Relaxed structures: In0.875Al0.125P/Al0.3125Ga0.6875As0.5625Sb0.4375 on InP(001)

Each layer is strained to the substrate's lattice, and an alloy is one quasirandom cell.

A superlattice of the two layers (Al9As12Ga18In21P24Sb12), relaxed in r2SCAN:
96
Lattice="8.3226 0 0 0 8.3226 0 0 0 34.8161" pbc="T T T"
In 4.127 0.068 0.668
Al 4.126 4.078 0.717
In 0.033 0.014 0.754
In 0.026 4.149 0.757
P 6.221 0.014 2.126
P 2.192 4.128 2.125
P 6.125 4.134 2.051
P 2.102 0.023 2.206
In 6.204 6.221 3.546
In 6.223 2.09 3.595
In 2.113 6.221 3.593
In 2.099 2.093 3.677
P 8.307 6.228 4.998
P 4.194 2.076 5.12
P 8.291 2.084 5.085
P 4.173 6.238 5.062
In 4.189 4.181 6.542
In 8.294 4.188 6.52
In 4.188 8.294 6.547
In 8.293 8.286 6.527
P 2.076 4.161 7.94
P 6.247 4.266 8.035
P 2.085 8.316 7.967
P 6.234 8.21 8.062
In 2.103 2.093 9.411
In 6.225 2.092 9.396
In 2.101 6.223 9.414
Al 6.228 6.221 9.403
P 8.213 6.239 10.719
P 8.316 2.074 10.815
P 4.277 6.137 10.804
P 4.174 2.176 10.905
Al 4.195 4.182 12.211
In 8.288 4.182 12.216
In 4.201 8.29 12.223
In 8.285 8.292 12.223
P 2.185 4.189 13.513
P 6.137 4.169 13.618
P 2.08 8.294 13.616
P 6.245 8.31 13.731
In 2.109 2.106 14.995
In 6.221 2.11 15.13
In 2.087 6.212 15.061
In 6.234 6.208 15.163
P 0.056 2.104 16.519
P 4.111 2.088 16.565
P 0.045 6.214 16.588
P 4.114 6.231 16.584
Ga 0.093 0.03 17.791
Ga 0.104 4.127 17.84
Ga 4.065 4.159 17.827
Ga 4.079 8.321 17.798
As 2.093 0.015 19.232
Sb 6.239 0.022 19.275
As 2.095 4.141 19.292
Sb 6.234 4.133 19.288
Ga 2.085 6.266 20.595
Ga 2.14 2.05 20.674
Ga 6.248 6.238 20.786
Al 6.122 2.078 20.896
As 4.077 2.05 22.241
Sb 0.043 2.06 22.267
Sb 0.06 6.272 22.257
Sb 4.111 6.26 22.251
Ga 4.05 4.054 23.672
Al 4.133 0.111 23.772
Al 0.145 4.167 23.798
Al 0.015 0.006 23.892
As 2.113 0.033 25.192
As 6.202 0.047 25.19
As 2.132 4.132 25.21
Sb 6.213 4.147 25.177
Ga 2.174 6.255 26.508
Al 2.094 2.069 26.595
Ga 6.125 6.348 26.613
Ga 6.238 2.008 26.702
As 0.053 2.051 28.01
As 4.119 2.063 27.997
Sb 0.034 6.27 28.029
As 4.104 6.271 28.003
Ga 4.088 4.161 29.334
Ga 4.057 0.011 29.382
Ga 0.098 4.047 29.445
Ga 0.117 0.116 29.527
As 2.132 4.133 30.836
As 2.147 0.045 30.92
Sb 6.189 0.046 30.904
Sb 6.214 4.124 30.858
Ga 2.12 6.225 32.2
Ga 2.211 2.119 32.323
Ga 6.229 6.23 32.369
Al 6.062 2.107 32.52
Sb 0.032 2.085 33.779
Sb 0.057 6.242 33.794
As 4.089 2.193 33.947
Sb 4.123 6.142 33.882
